Relaxed structures: Ru(0001) on W-ended WC(0001) (tungsten carbide structure)

The metal film is strained to fit the substrate, and the learned potential PET-MAD placed it. DFT then relaxed the substrate's upper half and the film's two nearest planes, with the rest of the film rigid.

The substrate's slab alone (30 C and 30 W atoms), relaxed in r2SCAN+rVV10:
60
Lattice="4.36 2.5173 0 -7.2667 12.5863 0 0 0 26.578" pbc="T T F"
C 1.447 0.84 5.5
C -0.007 3.357 5.5
C 2.9 3.357 5.5
C -1.46 5.874 5.5
C 1.447 5.874 5.5
C -2.913 8.392 5.5
C -0.007 8.392 5.5
C -4.367 10.909 5.5
C -1.46 10.909 5.5
C -2.913 13.426 5.5
W 1.45 2.518 6.59
W 4.357 2.518 6.59
W -0.003 5.036 6.59
W 2.904 5.036 6.59
W -1.456 7.553 6.59
W 1.45 7.553 6.59
W -2.91 10.07 6.59
W -0.003 10.07 6.59
W -4.363 12.587 6.59
W -1.457 12.587 6.59
C 1.453 0.839 8.089
C 0 3.356 8.089
C 2.907 3.356 8.089
C -1.453 5.874 8.089
C 1.453 5.874 8.089
C -2.907 8.391 8.089
C 0 8.391 8.089
C -4.36 10.908 8.089
C -1.453 10.908 8.089
C -2.907 13.425 8.089
W 1.452 2.517 9.46
W 4.359 2.517 9.46
W -0.001 5.034 9.46
W 2.906 5.034 9.46
W -1.454 7.551 9.46
W 1.452 7.551 9.46
W -2.908 10.069 9.46
W -0.001 10.069 9.46
W -4.361 12.586 9.46
W -1.454 12.586 9.46
C 1.451 0.838 10.905
C -0.002 3.356 10.905
C 2.905 3.356 10.905
C -1.455 5.873 10.905
C 1.451 5.873 10.905
C -2.909 8.39 10.905
C -0.002 8.39 10.905
C -4.362 10.907 10.905
C -1.455 10.907 10.905
C -2.909 13.425 10.905
W 1.452 2.517 12.259
W 4.359 2.517 12.259
W -0.001 5.034 12.259
W 2.906 5.034 12.259
W -1.454 7.552 12.259
W 1.453 7.552 12.259
W -2.907 10.069 12.259
W -0.001 10.069 12.259
W -4.361 12.586 12.259
W -1.454 12.586 12.259

The strained film alone (48 Ru atoms), relaxed in r2SCAN+rVV10:
48
Lattice="4.36 2.5173 0 -7.2667 12.5863 0 0 0 26.578" pbc="T T F"
Ru -0.158 0.708 14.616
Ru 2.022 1.967 14.616
Ru -0.279 3.435 14.616
Ru 1.901 4.694 14.616
Ru -2.58 4.904 14.616
Ru -0.4 6.162 14.616
Ru -2.701 7.631 14.616
Ru -0.521 8.889 14.616
Ru -5.002 9.099 14.616
Ru -2.822 10.358 14.616
Ru -5.123 11.826 14.616
Ru -2.943 13.085 14.616
Ru -0.931 2.048 16.682
Ru 1.25 3.307 16.682
Ru -1.052 4.775 16.682
Ru 1.128 6.034 16.682
Ru -3.353 6.243 16.682
Ru -1.173 7.502 16.682
Ru -3.474 8.971 16.682
Ru -1.294 10.229 16.682
Ru -5.775 10.439 16.682
Ru -3.595 11.698 16.682
Ru -5.896 13.166 16.682
Ru -3.716 14.425 16.682
Ru -0.145 0.691 18.839
Ru 2.035 1.95 18.839
Ru -0.267 3.418 18.839
Ru 1.914 4.677 18.839
Ru -2.568 4.887 18.839
Ru -0.388 6.145 18.839
Ru -2.689 7.614 18.839
Ru -0.509 8.872 18.839
Ru -4.99 9.082 18.839
Ru -2.81 10.341 18.839
Ru -5.111 11.809 18.839
Ru -2.931 13.068 18.839
Ru -0.953 2.09 20.967
Ru 1.227 3.348 20.967
Ru -1.074 4.817 20.967
Ru 1.106 6.075 20.967
Ru -3.375 6.285 20.967
Ru -1.195 7.544 20.967
Ru -3.496 9.012 20.967
Ru -1.316 10.271 20.967
Ru -5.797 10.48 20.967
Ru -3.617 11.739 20.967
Ru -5.918 13.208 20.967
Ru -3.738 14.466 20.967
